Relaxed structures: F-43m InSb(110) on P-4m2 InGaP2(112) [zincblende (110)]

3 cells of InSb(110) on 2 of InGaP2(112), with [1-1-2] along [11-1]; the film is strained by +0.3% and −0.3% in the plane and +0.1% along its normal. The learned potential PET-MAD placed the film on the substrate, for up to three pairs of terminations. DFT then relaxed up to 6 Å on each side of the interface, with the rest of the substrate held and the rest of the film rigid, and the same atoms of each slab alone.

The interface (22 Ga, 52 In, 44 P and 30 Sb atoms), relaxed in r2SCAN+rVV10:
148
Lattice="0 8.0219 0 -11.2703 0 0 0 0 57.6" pbc="T T F"
P -7.092 1.657 6.961
P -1.456 1.657 6.961
P -7.317 5.893 7.117
P -1.682 5.893 7.117
In -6.013 3.819 7.624
In -0.378 3.819 7.624
Ga -6.036 7.747 7.69
Ga -0.401 7.747 7.69
In -8.452 1.778 9.137
In -2.817 1.778 9.137
Ga -8.462 5.791 9.213
Ga -2.827 5.791 9.213
P -9.868 7.706 9.18
P -4.233 7.706 9.18
P -9.857 3.874 9.358
P -4.222 3.874 9.358
P -7.05 5.732 11.161
P -1.415 5.732 11.161
P -7.087 1.892 11.31
P -1.452 1.892 11.31
Ga -5.654 3.798 11.282
Ga -0.019 3.798 11.282
In -5.652 7.838 11.286
In -0.017 7.838 11.286
P -9.861 3.742 13.176
P -4.226 3.742 13.176
Ga -8.453 1.822 13.261
Ga -2.818 1.822 13.261
In -8.453 5.833 13.261
In -2.818 5.833 13.261
P -9.861 7.925 13.346
P -4.226 7.925 13.346
P -7.044 1.762 15.181
P -1.409 1.762 15.181
In -5.635 3.854 15.266
In 0 3.854 15.266
Ga -5.635 7.865 15.266
Ga 0 7.865 15.266
P -7.044 5.945 15.351
P -1.409 5.945 15.351
P -9.861 7.805 17.187
P -4.226 7.805 17.187
In -8.453 1.875 17.271
In -2.818 1.875 17.271
Ga -8.453 5.886 17.271
Ga -2.818 5.886 17.271
P -9.861 3.966 17.356
P -4.226 3.966 17.356
P -7.044 5.826 19.192
P -1.409 5.826 19.192
Ga -5.635 3.906 19.277
Ga 0 3.906 19.277
In -5.635 7.917 19.277
In 0 7.917 19.277
P -7.044 1.987 19.362
P -1.409 1.987 19.362
P -9.861 3.846 21.197
P -4.226 3.846 21.197
Ga -8.453 1.927 21.282
Ga -2.818 1.927 21.282
In -8.453 5.938 21.282
In -2.818 5.938 21.282
P -9.861 0.007 21.367
P -4.226 0.007 21.367
P -1.474 1.833 23.241
In -5.628 3.933 23.248
P -7.06 1.859 23.252
In -0.051 3.906 23.275
P -7.023 6.027 23.33
Ga -5.63 7.968 23.314
Ga -0.007 7.997 23.263
P -1.375 6.066 23.373
Ga -8.559 5.912 25.134
P -9.831 7.893 25.13
P -4.035 4.102 25.255
Ga -2.729 6.082 25.326
P -4.29 7.862 25.315
In -2.836 1.883 25.409
In -8.438 1.982 25.412
P -9.956 4.009 25.382
Ga -5.892 4.103 26.554
P -7.345 5.814 27.091
P -1.417 5.966 27.333
P -1.271 1.989 27.403
Ga -0.026 4.041 27.374
In -5.817 7.844 27.384
In -10.953 7.89 27.37
P -6.84 2.186 27.452
In -7.082 4.118 29.421
Sb -9.834 3.762 29.627
In -2.571 6.569 29.562
In -10.184 0.941 29.802
Sb -1.811 1.286 29.807
Sb -5.358 6.494 29.812
Sb -5.809 2.718 31.77
In -2.992 2.693 31.998
In -10.357 5.197 31.977
Sb -1.859 5.276 31.964
In -6.412 8.002 31.968
Sb -9.233 7.777 32.1
In -10.335 1.229 34.242
Sb -1.889 1.228 34.243
Sb -9.402 3.902 34.243
In -6.578 3.902 34.242
Sb -5.645 6.576 34.243
In -2.821 6.577 34.242
Sb -5.645 2.565 36.553
In -2.821 2.566 36.553
In -10.335 5.239 36.553
Sb -1.889 5.239 36.553
Sb -9.402 7.913 36.553
In -6.578 7.913 36.553
In -10.335 1.229 38.863
Sb -1.889 1.228 38.864
Sb -9.402 3.902 38.864
In -6.578 3.902 38.863
Sb -5.645 6.576 38.864
In -2.821 6.577 38.863
Sb -5.645 2.565 41.174
In -2.821 2.566 41.174
In -10.335 5.239 41.174
Sb -1.889 5.239 41.174
Sb -9.402 7.913 41.174
In -6.578 7.913 41.174
In -10.335 1.229 43.484
Sb -1.889 1.228 43.485
Sb -9.402 3.902 43.485
In -6.578 3.902 43.484
Sb -5.645 6.576 43.485
In -2.821 6.577 43.484
Sb -5.645 2.565 45.795
In -2.821 2.566 45.795
In -10.335 5.239 45.795
Sb -1.889 5.239 45.795
Sb -9.402 7.913 45.795
In -6.578 7.913 45.795
Sb -1.867 1.187 48.073
Sb -9.381 3.861 48.073
Sb -5.624 6.535 48.073
In -10.309 1.183 48.163
In -6.552 3.857 48.163
In -2.796 6.531 48.163
In -6.847 0.284 49.848
In -3.09 2.958 49.848
In -10.604 5.632 49.848
Sb -9.518 0.061 50.664
Sb -5.762 2.735 50.664
Sb -2.005 5.409 50.664

The strained slab of F-43m InSb(110) alone (30 In and 30 Sb atoms), relaxed in r2SCAN+rVV10:
60
Lattice="0 8.0219 0 -11.2703 0 0 0 0 34.56" pbc="T T F"
Sb -2.003 1.394 6.624
Sb -9.516 4.068 6.624
Sb -5.76 6.742 6.624
In -10.598 1.609 7.449
In -6.841 4.283 7.449
In -3.085 6.957 7.449
In -2.776 2.507 9.123
In -10.29 5.181 9.123
In -6.533 7.855 9.123
Sb -5.607 2.515 9.233
Sb -1.85 5.189 9.233
Sb -9.364 7.863 9.233
In -10.326 1.226 11.502
Sb -1.88 1.225 11.503
Sb -9.394 3.899 11.503
In -6.57 3.9 11.502
Sb -5.637 6.573 11.503
In -2.813 6.574 11.502
Sb -5.637 2.562 13.813
In -2.813 2.563 13.812
In -10.326 5.237 13.812
Sb -1.88 5.236 13.813
Sb -9.394 7.91 13.813
In -6.57 7.91 13.812
In -10.326 1.226 16.123
Sb -1.88 1.225 16.123
Sb -9.394 3.899 16.123
In -6.57 3.9 16.123
Sb -5.637 6.573 16.123
In -2.813 6.574 16.123
Sb -5.637 2.562 18.434
In -2.813 2.563 18.433
In -10.326 5.237 18.433
Sb -1.88 5.236 18.434
Sb -9.394 7.91 18.434
In -6.57 7.91 18.433
In -10.326 1.226 20.744
Sb -1.88 1.225 20.744
Sb -9.394 3.899 20.744
In -6.57 3.9 20.744
Sb -5.637 6.573 20.744
In -2.813 6.574 20.744
Sb -5.637 2.562 23.055
In -2.813 2.563 23.054
In -10.326 5.237 23.054
Sb -1.88 5.236 23.055
Sb -9.394 7.91 23.055
In -6.57 7.91 23.054
Sb -1.859 1.184 25.332
Sb -9.373 3.858 25.332
Sb -5.616 6.532 25.332
In -10.301 1.18 25.422
In -6.544 3.854 25.422
In -2.787 6.528 25.422
In -6.839 0.281 27.108
In -3.082 2.955 27.108
In -10.596 5.629 27.108
Sb -9.51 0.058 27.924
Sb -5.753 2.732 27.924
Sb -1.997 5.406 27.924
